Relaxed structures: MgPt6Pd

In MgPt6Pd, one Mg atom in 4 was replaced by Li or Al. All runs used one cell of 32 atoms, in which the atoms and the lattice relaxed.

MgPt6Pd (Fm-3m), relaxed in HSE06:
{"group": "Fm-3m", "cell": {"a": 7.834}, "sites": [["Mg", "4a", 0, 0, 0], ["Pd", "4b", 0, 0, 0.5], ["Pt", "24d", 0, 0.25, 0.25]]}

Li substituting for Mg in MgPt6Pd (Fm-3m), 1 in 4, relaxed in r2SCAN:
{"group": "Pm-3m", "cell": {"a": 7.837}, "sites": [["Li", "1a", 0, 0, 0], ["Mg", "3c", 0, 0.5, 0.5], ["Pd", "1b", 0.5, 0.5, 0.5], ["Pd", "3d", 0, 0, 0.5], ["Pt", "12i", 0, 0.2483, 0.2483], ["Pt", "12j", 0.2495, 0.2495, 0.5]]}

Li substituting for Mg in MgPt6Pd (Fm-3m), 1 in 4, relaxed in PBEsol:
{"group": "Pm-3m", "cell": {"a": 7.794}, "sites": [["Li", "1a", 0, 0, 0], ["Mg", "3c", 0, 0.5, 0.5], ["Pd", "1b", 0.5, 0.5, 0.5], ["Pd", "3d", 0, 0, 0.5], ["Pt", "12i", 0, 0.2482, 0.2482], ["Pt", "12j", 0.2495, 0.2495, 0.5]]}

Li substituting for Mg in MgPt6Pd (Fm-3m), 1 in 4, relaxed in r2SCAN+SOC:
{"group": "Pm-3m", "cell": {"a": 7.834}, "sites": [["Li", "1a", 0, 0, 0], ["Mg", "3c", 0, 0.5, 0.5], ["Pd", "1b", 0.5, 0.5, 0.5], ["Pd", "3d", 0, 0, 0.5], ["Pt", "12i", 0, 0.2483, 0.2483], ["Pt", "12j", 0.2495, 0.2495, 0.5]]}

Li substituting for Mg in MgPt6Pd (Fm-3m), 1 in 4, relaxed in HSE06:
{"group": "Pm-3m", "cell": {"a": 7.815}, "sites": [["Li", "1a", 0, 0, 0], ["Mg", "3c", 0, 0.5, 0.5], ["Pd", "1b", 0.5, 0.5, 0.5], ["Pd", "3d", 0, 0, 0.5], ["Pt", "12i", 0, 0.2482, 0.2482], ["Pt", "12j", 0.2493, 0.2493, 0.5]]}

Al substituting for Mg in MgPt6Pd (Fm-3m), 1 in 4, relaxed in r2SCAN:
{"group": "Pm-3m", "cell": {"a": 7.848}, "sites": [["Al", "1a", 0, 0, 0], ["Mg", "3c", 0, 0.5, 0.5], ["Pd", "1b", 0.5, 0.5, 0.5], ["Pd", "3d", 0, 0, 0.5], ["Pt", "12i", 0, 0.2478, 0.2478], ["Pt", "12j", 0.2497, 0.2497, 0.5]]}

Al substituting for Mg in MgPt6Pd (Fm-3m), 1 in 4, relaxed in PBEsol:
{"group": "Pm-3m", "cell": {"a": 7.806}, "sites": [["Al", "1a", 0, 0, 0], ["Mg", "3c", 0, 0.5, 0.5], ["Pd", "1b", 0.5, 0.5, 0.5], ["Pd", "3d", 0, 0, 0.5], ["Pt", "12i", 0, 0.248, 0.248], ["Pt", "12j", 0.2497, 0.2497, 0.5]]}

Al substituting for Mg in MgPt6Pd (Fm-3m), 1 in 4, relaxed in r2SCAN+SOC:
{"group": "Pm-3m", "cell": {"a": 7.845}, "sites": [["Al", "1a", 0, 0, 0], ["Mg", "3c", 0, 0.5, 0.5], ["Pd", "1b", 0.5, 0.5, 0.5], ["Pd", "3d", 0, 0, 0.5], ["Pt", "12i", 0, 0.2478, 0.2478], ["Pt", "12j", 0.2498, 0.2498, 0.5]]}

Al substituting for Mg in MgPt6Pd (Fm-3m), 1 in 4, relaxed in HSE06:
{"group": "Pm-3m", "cell": {"a": 7.826}, "sites": [["Al", "1a", 0, 0, 0], ["Mg", "3c", 0, 0.5, 0.5], ["Pd", "1b", 0.5, 0.5, 0.5], ["Pd", "3d", 0, 0, 0.5], ["Pt", "12i", 0, 0.2477, 0.2477], ["Pt", "12j", 0.2497, 0.2497, 0.5]]}
